Relaxed structures from a DFT study of WOF4 adsorbed on hydroxylated α-Al2O3(0001), with 15.3 bridging OH per nm²

They can include metastable forms and reference structures, such as a clean host or a free molecule. Learned potentials proposed many of the starting structures, and made any amorphous part.

The free adsorbate (4 F, 1 O and 1 W atoms), relaxed in r2SCAN+rVV10:
6
pbc="F F F"
W 0 -0.027 -0.04
O 0.014 -0.975 -1.421
F -1.037 -0.955 1.176
F 1.446 -0.592 0.962
F 1.03 1.45 -0.454
F -1.454 1.098 -0.224

A slab (49 Al, 4 F, 21 H, 85 O and 1 W atoms), relaxed in r2SCAN+rVV10 with the first 35 atoms held:
160
Lattice="12.5758 0 0 -6.2879 10.891 0 0 0 28" pbc="T T F"
Al 0.001 0 5
Al 8.085 1.556 5
Al 3.594 3.112 5
Al -0.897 4.668 5
Al 7.187 6.224 5
Al 2.696 7.78 5
Al -1.796 9.335 5
O 11.002 0.59 5.137
O 1.299 1.069 5.137
O 3.871 1.453 5.137
O 6.511 2.146 5.137
O 9.383 2.625 5.137
O -0.621 3.009 5.137
O 2.019 3.702 5.137
O 4.892 4.181 5.137
O 7.464 4.565 5.137
O -2.472 5.258 5.137
O 0.401 5.737 5.137
O 2.972 6.121 5.137
O 5.612 6.814 5.137
O -4.091 7.293 5.137
O -1.519 7.677 5.137
O 1.121 8.369 5.137
O 3.994 8.848 5.137
O 6.565 9.233 5.137
O -3.37 9.925 5.137
O -0.498 10.404 5.137
O 2.074 10.789 5.137
Al 5.391 1.038 6.002
Al 0.899 2.594 6.002
Al 8.984 4.149 6.002
Al 4.492 5.705 6.002
Al 0.001 7.261 6.002
Al -4.49 8.817 6.002
Al 3.594 10.373 6.002
Al 2.695 0.519 6.282
Al 10.78 2.074 6.28
Al 6.29 3.631 6.28
Al 1.798 5.187 6.281
Al -2.696 6.743 6.278
Al 5.391 8.299 6.281
Al 0.899 9.855 6.278
O 4.276 0.069 7.279
O 6.789 0.558 7.275
O 9.599 0.931 7.277
O -0.214 1.623 7.279
O 2.297 2.125 7.29
O 5.11 2.494 7.284
O 7.871 3.175 7.278
O 10.382 3.669 7.274
O 0.62 4.046 7.286
O 3.378 4.729 7.288
O 5.887 5.221 7.282
O 8.698 5.599 7.276
O -1.118 6.29 7.273
O 1.4 6.782 7.277
O 4.204 7.151 7.281
O 6.971 7.844 7.277
O -3.092 8.339 7.275
O -0.285 8.713 7.277
O 2.478 9.4 7.275
O 4.993 9.894 7.276
O -4.774 10.269 7.275
Al 8.089 1.551 8.15
Al -0.905 4.667 8.143
Al 2.693 7.783 8.147
Al 0.003 0.001 8.151
Al 3.603 3.111 8.16
Al 7.188 6.221 8.15
Al -1.799 9.337 8.15
Al 5.393 1.036 8.613
Al 0.9 2.596 8.618
Al 8.977 4.144 8.611
Al 4.492 5.706 8.615
Al -0.01 7.275 8.6
Al -4.493 8.815 8.61
Al 3.595 10.37 8.61
O 0.189 5.638 9.44
O 8.365 0.114 9.46
O 11.189 0.475 9.464
O 1.113 0.963 9.458
O 3.867 1.681 9.454
O 6.705 2.03 9.457
O 9.203 2.515 9.463
O -0.62 3.234 9.462
O 2.218 3.62 9.515
O 4.691 4.088 9.51
O 7.46 4.783 9.46
O -2.294 5.141 9.463
O 2.965 6.314 9.476
O 5.805 6.699 9.454
O 8.301 7.184 9.46
O -1.522 7.9 9.459
O 1.311 8.251 9.457
O 3.809 8.732 9.452
O 6.566 9.456 9.457
O -3.184 9.812 9.459
O -0.679 10.296 9.463
Al 1.729 5.21 10.335
Al 2.697 0.51 10.384
Al 10.784 2.067 10.389
Al 6.304 3.619 10.393
Al -2.697 6.74 10.385
Al 5.402 8.296 10.383
Al 0.908 9.844 10.387
Al 12.557 0.016 10.726
Al 8.071 1.567 10.721
Al 3.596 3.107 10.747
Al -0.935 4.681 10.715
Al 7.166 6.239 10.721
Al 2.697 7.792 10.72
Al -1.814 9.354 10.72
O 5.147 2.605 11.536
O 4.242 7.317 11.517
O 6.95 0.43 11.607
H 4.807 0.609 11.649
O 9.611 1.095 11.565
O -0.417 1.542 11.621
O 2.429 1.994 11.558
H 0.342 2.15 11.64
O 7.669 3.089 11.621
O -2.04 3.551 11.612
O 0.634 4.238 11.552
O 6.037 5.106 11.597
O 8.708 5.762 11.56
O -1.32 6.208 11.614
O 1.573 6.639 11.553
H -0.586 6.845 11.624
O 6.771 7.762 11.618
O -2.944 8.222 11.6
H 7.525 8.374 11.646
O -0.273 8.867 11.568
O 2.277 9.303 11.623
O 5.135 9.778 11.594
O -4.765 10.429 11.558
O -2.222 10.871 11.617
H 8.419 3.706 11.656
H 4.059 5.204 11.747
H 3.034 9.912 11.659
O 3.327 4.576 11.952
H 7.337 0.157 12.441
H -1.655 3.271 12.446
H -2.576 7.948 12.443
H 5.475 9.488 12.444
H 9.776 1.34 12.475
H 2.669 1.768 12.457
H 5.363 2.777 12.454
H 0.725 4.544 12.457
H 6.361 4.833 12.459
H 8.871 5.996 12.474
H 1.683 6.471 12.489
H 4.414 7.421 12.451
H -0.121 9.148 12.47
H -4.576 10.635 12.474
F 5.098 3.933 14.032
F 1.583 5.195 14.008
F 3.96 6.305 13.988
F 2.719 2.815 14.06
W 3.346 4.561 14.246
O 3.34 4.604 15.93

A slab (49 Al, 4 F, 21 H, 85 O and 1 W atoms), relaxed in r2SCAN+rVV10 with the first 35 atoms held:
160
Lattice="12.5758 0 0 -6.2879 10.891 0 0 0 28" pbc="T T F"
Al 0.001 0 5
Al 8.085 1.556 5
Al 3.594 3.112 5
Al -0.897 4.668 5
Al 7.187 6.224 5
Al 2.696 7.78 5
Al -1.796 9.335 5
O 11.002 0.59 5.137
O 1.299 1.069 5.137
O 3.871 1.453 5.137
O 6.511 2.146 5.137
O 9.383 2.625 5.137
O -0.621 3.009 5.137
O 2.019 3.702 5.137
O 4.892 4.181 5.137
O 7.464 4.565 5.137
O -2.472 5.258 5.137
O 0.401 5.737 5.137
O 2.972 6.121 5.137
O 5.612 6.814 5.137
O -4.091 7.293 5.137
O -1.519 7.677 5.137
O 1.121 8.369 5.137
O 3.994 8.848 5.137
O 6.565 9.233 5.137
O -3.37 9.925 5.137
O -0.498 10.404 5.137
O 2.074 10.789 5.137
Al 5.391 1.038 6.002
Al 0.899 2.594 6.002
Al 8.984 4.149 6.002
Al 4.492 5.705 6.002
Al 0.001 7.261 6.002
Al -4.49 8.817 6.002
Al 3.594 10.373 6.002
Al 2.696 0.519 6.279
Al 10.777 2.076 6.277
Al 6.29 3.632 6.282
Al 1.798 5.189 6.278
Al -2.695 6.741 6.283
Al 5.39 8.296 6.281
Al 0.902 9.854 6.281
O 4.278 0.059 7.287
O 6.786 0.551 7.284
O 9.596 0.93 7.276
O -0.223 1.624 7.269
O 2.297 2.115 7.274
O 5.104 2.483 7.279
O 7.869 3.176 7.277
O 10.381 3.672 7.274
O 0.611 4.047 7.277
O 3.377 4.731 7.276
O 5.892 5.225 7.277
O 8.7 5.602 7.276
O -1.114 6.294 7.28
O 1.4 6.781 7.275
O 4.211 7.153 7.277
O 6.973 7.847 7.281
O -3.092 8.349 7.293
O -0.279 8.718 7.286
O 2.482 9.397 7.279
O 4.992 9.891 7.274
O -4.769 10.27 7.289
Al 12.562 0 8.139
Al 3.593 3.114 8.147
Al 8.088 1.554 8.153
Al -0.906 4.672 8.152
Al 7.19 6.222 8.157
Al 2.702 7.772 8.152
Al -1.785 9.334 8.154
Al 5.397 1.038 8.615
Al 0.881 2.619 8.592
Al 8.98 4.147 8.613
Al 4.497 5.698 8.614
Al 0.008 7.256 8.615
Al -4.49 8.814 8.62
Al 3.585 10.364 8.613
O 1.067 0.979 9.422
O 8.359 0.113 9.463
O 11.177 0.469 9.464
O 3.861 1.639 9.461
O 6.707 2.03 9.454
O 9.202 2.513 9.459
O -0.627 3.233 9.458
O 2.21 3.576 9.458
O 4.71 4.057 9.455
O 7.466 4.787 9.462
O -2.286 5.145 9.462
O 0.222 5.625 9.464
O 2.977 6.333 9.461
O 5.801 6.697 9.466
O 8.302 7.186 9.463
O -1.523 7.902 9.454
O 1.318 8.252 9.458
O 3.817 8.735 9.464
O 6.57 9.459 9.465
O -3.164 9.854 9.52
O -0.699 10.312 9.523
Al 2.592 0.56 10.272
Al 10.776 2.07 10.388
Al 6.304 3.624 10.4
Al 1.811 5.169 10.391
Al -2.694 6.728 10.402
Al 5.396 8.286 10.394
Al 0.927 9.841 10.403
Al 12.536 0.008 10.719
Al 8.069 1.571 10.725
Al 3.608 3.118 10.725
Al -0.912 4.683 10.722
Al 7.167 6.235 10.735
Al 2.684 7.784 10.725
Al -1.775 9.303 10.733
O 2.514 1.934 11.543
O 5.147 2.641 11.515
O -0.23 8.824 11.538
O -4.737 10.473 11.544
O 6.937 0.44 11.598
O 9.609 1.091 11.562
O -0.418 1.537 11.612
H 0.305 2.186 11.626
O 7.677 3.093 11.617
O -2.046 3.552 11.596
O 0.629 4.185 11.566
O 3.173 4.625 11.622
O 6.031 5.108 11.595
O 8.71 5.769 11.57
O -1.321 6.197 11.617
O 1.561 6.647 11.606
O 4.225 7.315 11.567
O 6.771 7.766 11.621
O -2.955 8.231 11.552
H 7.53 8.372 11.642
O 2.286 9.307 11.622
O 5.151 9.771 11.618
H 8.431 3.705 11.652
H 3.933 5.23 11.671
H -0.581 6.825 11.663
H 3.035 9.924 11.667
H 5.029 0.568 11.807
O -1.945 10.782 12.058
H 1.934 6.381 12.45
H -4.658 10.799 12.445
H 7.221 0.194 12.483
H 9.767 1.315 12.479
H 2.58 1.783 12.488
H 5.291 2.614 12.466
H -1.702 3.291 12.453
H 0.787 4.452 12.472
H 6.331 4.812 12.457
H 8.896 5.977 12.486
H 4.389 7.548 12.48
H -2.803 8.08 12.491
H -0.009 8.966 12.46
H 5.529 9.492 12.456
F 4.985 1.61 13.934
F 2.573 0.655 14.009
O -2.67 9.097 14.042
F -0.218 10.144 14.077
W -2.024 10.68 14.081
F 4.321 0.021 15.911

A slab (49 Al, 4 F, 21 H, 85 O and 1 W atoms), relaxed in r2SCAN+rVV10 with the first 35 atoms held:
160
Lattice="12.5758 0 0 -6.2879 10.891 0 0 0 28" pbc="T T F"
Al 0.001 0 5
Al 8.085 1.556 5
Al 3.594 3.112 5
Al -0.897 4.668 5
Al 7.187 6.224 5
Al 2.696 7.78 5
Al -1.796 9.335 5
O 11.002 0.59 5.137
O 1.299 1.069 5.137
O 3.871 1.453 5.137
O 6.511 2.146 5.137
O 9.383 2.625 5.137
O -0.621 3.009 5.137
O 2.019 3.702 5.137
O 4.892 4.181 5.137
O 7.464 4.565 5.137
O -2.472 5.258 5.137
O 0.401 5.737 5.137
O 2.972 6.121 5.137
O 5.612 6.814 5.137
O -4.091 7.293 5.137
O -1.519 7.677 5.137
O 1.121 8.369 5.137
O 3.994 8.848 5.137
O 6.565 9.233 5.137
O -3.37 9.925 5.137
O -0.498 10.404 5.137
O 2.074 10.789 5.137
Al 5.391 1.038 6.002
Al 0.899 2.594 6.002
Al 8.984 4.149 6.002
Al 4.492 5.705 6.002
Al 0.001 7.261 6.002
Al -4.49 8.817 6.002
Al 3.594 10.373 6.002
Al 2.696 0.52 6.283
Al 10.781 2.076 6.279
Al 6.288 3.629 6.283
Al 1.797 5.185 6.282
Al -2.691 6.742 6.281
Al 5.391 8.3 6.28
Al 0.897 9.855 6.278
O 4.276 0.065 7.278
O 6.788 0.56 7.275
O 9.595 0.934 7.278
O -0.216 1.621 7.276
O 2.299 2.114 7.278
O 5.107 2.492 7.277
O 7.869 3.18 7.28
O 10.383 3.668 7.275
O 0.618 4.042 7.277
O 3.381 4.735 7.28
O 5.891 5.238 7.293
O 8.704 5.605 7.284
O -1.112 6.286 7.28
O 1.399 6.78 7.274
O 4.215 7.158 7.29
O 6.972 7.84 7.288
O -3.096 8.332 7.284
O -0.286 8.709 7.277
O 2.472 9.403 7.269
O 4.993 9.894 7.276
O -4.778 10.263 7.281
Al 2.681 7.78 8.141
Al -0.001 0.005 8.151
Al 8.078 1.558 8.154
Al 3.597 3.112 8.156
Al -0.891 4.66 8.152
Al 7.2 6.222 8.152
Al -1.794 9.334 8.153
Al 5.387 1.035 8.613
Al 0.903 2.589 8.616
Al 8.991 4.139 8.613
Al 4.493 5.706 8.62
Al -0.008 7.254 8.615
Al -4.486 8.819 8.616
Al 3.578 10.396 8.595
O 3.767 8.756 9.424
O 8.355 0.12 9.46
O 11.193 0.465 9.462
O 1.116 0.951 9.456
O 3.874 1.68 9.462
O 6.697 2.032 9.462
O 9.204 2.511 9.465
O -0.616 3.223 9.462
O 2.21 3.589 9.466
O 4.713 4.079 9.466
O 7.46 4.787 9.453
O -2.276 5.136 9.455
O 0.223 5.624 9.463
O 2.975 6.348 9.462
O 5.823 6.736 9.523
O 8.286 7.196 9.515
O -1.527 7.893 9.465
O 1.296 8.249 9.466
O 6.56 9.424 9.468
O -3.178 9.813 9.457
O -0.683 10.293 9.461
Al 5.298 8.338 10.282
Al 2.71 0.523 10.397
Al 10.793 2.058 10.394
Al 6.29 3.616 10.397
Al 1.804 5.18 10.396
Al -2.668 6.717 10.392
Al 0.892 9.846 10.391
Al 0.013 0.005 10.734
Al 8.07 1.569 10.724
Al 3.577 3.132 10.733
Al -0.908 4.674 10.726
Al 7.206 6.186 10.728
Al 2.664 7.79 10.722
Al -1.822 9.351 10.724
O 8.751 5.714 11.539
O 4.254 7.354 11.529
O 5.201 9.715 11.547
O -4.73 10.448 11.523
O 6.933 0.44 11.598
O 9.61 1.076 11.57
O -0.422 1.516 11.627
O 2.444 2.009 11.597
O 5.119 2.659 11.568
O 7.663 3.088 11.618
O -2.034 3.538 11.602
O 0.632 4.209 11.568
O 3.18 4.66 11.622
O 6.037 5.118 11.58
H 3.935 5.271 11.646
O -1.311 6.202 11.613
O 1.559 6.665 11.615
O -2.973 8.218 11.597
O -0.286 8.869 11.564
O 2.273 9.316 11.613
H 2.995 9.965 11.631
O -2.208 10.873 11.62
H 4.841 0.586 11.654
H 0.336 2.124 11.673
H 8.406 3.714 11.663
H -0.563 6.82 11.658
H -4.593 8.124 11.809
O 7.089 7.691 12.038
H 4.364 7.626 12.45
H 7.278 0.176 12.454
H 9.767 1.345 12.475
H 2.758 1.717 12.456
H 5.3 2.867 12.485
H -1.678 3.284 12.456
H 0.797 4.438 12.482
H 6.305 4.892 12.475
H 8.94 5.914 12.463
H 1.925 6.395 12.461
H -2.705 7.945 12.484
H -0.13 9.087 12.482
H 5.23 9.529 12.488
H -4.565 10.476 12.466
F -3.745 7.127 13.937
O 5.276 8.134 13.962
F -4.939 9.43 14.04
F 6.632 5.841 14.092
W 6.936 7.691 14.055
F 7.13 7.689 15.893

A slab (49 Al, 4 F, 21 H, 85 O and 1 W atoms), relaxed in r2SCAN+rVV10 with the first 35 atoms held:
160
Lattice="12.5758 0 0 -6.2879 10.891 0 0 0 28" pbc="T T F"
Al 0.001 0 5
Al 8.085 1.556 5
Al 3.594 3.112 5
Al -0.897 4.668 5
Al 7.187 6.224 5
Al 2.696 7.78 5
Al -1.796 9.335 5
O 11.002 0.59 5.137
O 1.299 1.069 5.137
O 3.871 1.453 5.137
O 6.511 2.146 5.137
O 9.383 2.625 5.137
O -0.621 3.009 5.137
O 2.019 3.702 5.137
O 4.892 4.181 5.137
O 7.464 4.565 5.137
O -2.472 5.258 5.137
O 0.401 5.737 5.137
O 2.972 6.121 5.137
O 5.612 6.814 5.137
O -4.091 7.293 5.137
O -1.519 7.677 5.137
O 1.121 8.369 5.137
O 3.994 8.848 5.137
O 6.565 9.233 5.137
O -3.37 9.925 5.137
O -0.498 10.404 5.137
O 2.074 10.789 5.137
Al 5.391 1.038 6.002
Al 0.899 2.594 6.002
Al 8.984 4.149 6.002
Al 4.492 5.705 6.002
Al 0.001 7.261 6.002
Al -4.49 8.817 6.002
Al 3.594 10.373 6.002
Al 2.695 0.519 6.283
Al 10.78 2.073 6.281
Al 6.29 3.631 6.281
Al 1.798 5.187 6.281
Al -2.696 6.743 6.279
Al 5.391 8.299 6.282
Al 0.899 9.855 6.279
O 4.276 0.069 7.28
O 6.789 0.558 7.275
O 9.599 0.931 7.277
O -0.215 1.623 7.279
O 2.297 2.125 7.291
O 5.109 2.494 7.284
O 7.871 3.175 7.279
O 10.382 3.669 7.275
O 0.62 4.046 7.287
O 3.378 4.729 7.288
O 5.887 5.221 7.282
O 8.698 5.599 7.277
O -1.118 6.29 7.274
O 1.4 6.781 7.277
O 4.204 7.151 7.282
O 6.971 7.843 7.277
O -3.092 8.339 7.275
O -0.285 8.713 7.277
O 2.478 9.4 7.276
O 4.993 9.893 7.277
O -4.774 10.269 7.276
Al -0.905 4.667 8.143
Al 2.693 7.782 8.148
Al 0.003 0 8.152
Al 8.088 1.551 8.151
Al 3.603 3.11 8.161
Al 7.188 6.221 8.151
Al -1.799 9.337 8.151
Al 5.393 1.035 8.614
Al 0.9 2.596 8.619
Al 8.976 4.144 8.612
Al 4.492 5.705 8.616
Al -0.01 7.275 8.6
Al -4.493 8.815 8.611
Al 3.595 10.37 8.611
O 0.188 5.638 9.44
O 8.365 0.113 9.461
O 11.189 0.475 9.465
O 1.113 0.963 9.46
O 3.867 1.681 9.455
O 6.704 2.03 9.458
O 9.203 2.515 9.464
O -0.62 3.234 9.463
O 2.218 3.62 9.516
O 4.69 4.088 9.511
O 7.46 4.782 9.461
O -2.295 5.141 9.464
O 2.965 6.313 9.478
O 5.804 6.699 9.456
O 8.3 7.184 9.461
O -1.523 7.9 9.46
O 1.31 8.25 9.459
O 3.808 8.731 9.453
O 6.566 9.456 9.459
O -3.184 9.812 9.46
O -0.68 10.296 9.464
Al 1.727 5.209 10.335
Al 2.696 0.51 10.386
Al 10.784 2.067 10.39
Al 6.304 3.618 10.394
Al -2.698 6.74 10.387
Al 5.401 8.296 10.386
Al 0.908 9.843 10.389
Al 12.556 0.015 10.727
Al 8.07 1.566 10.723
Al 3.595 3.107 10.749
Al -0.936 4.68 10.717
Al 7.166 6.238 10.723
Al 2.696 7.792 10.722
Al -1.814 9.353 10.721
O 5.146 2.605 11.538
O 4.241 7.316 11.52
O 6.949 0.429 11.608
O 9.611 1.094 11.566
O -0.417 1.542 11.622
O 2.428 1.994 11.56
H 0.341 2.15 11.642
O 7.669 3.088 11.623
O -2.041 3.55 11.614
O 0.633 4.237 11.552
O 6.037 5.106 11.599
O 8.707 5.761 11.562
O -1.321 6.207 11.616
O 1.573 6.638 11.555
H -0.587 6.843 11.627
O 6.77 7.761 11.62
O -2.945 8.222 11.601
H 7.525 8.373 11.648
O -0.274 8.866 11.569
O 2.276 9.302 11.625
O 5.135 9.777 11.596
O -4.766 10.429 11.561
O -2.222 10.871 11.619
H 4.806 0.608 11.651
H 8.419 3.705 11.659
H 3.033 9.911 11.662
H 4.06 5.202 11.754
O 3.327 4.574 11.957
H 7.335 0.157 12.444
H -1.656 3.271 12.448
H -2.578 7.949 12.445
H 5.477 9.488 12.445
H 9.776 1.338 12.477
H 2.672 1.766 12.458
H 5.363 2.778 12.455
H 0.726 4.54 12.458
H 6.36 4.833 12.461
H 8.87 5.995 12.476
H 1.687 6.468 12.49
H 4.41 7.425 12.454
H -0.122 9.146 12.472
H -4.579 10.638 12.475
F 5.104 3.947 14.034
F 1.576 5.17 14.012
F 3.939 6.307 13.992
F 2.74 2.803 14.064
W 3.346 4.556 14.25
O 3.341 4.598 15.934
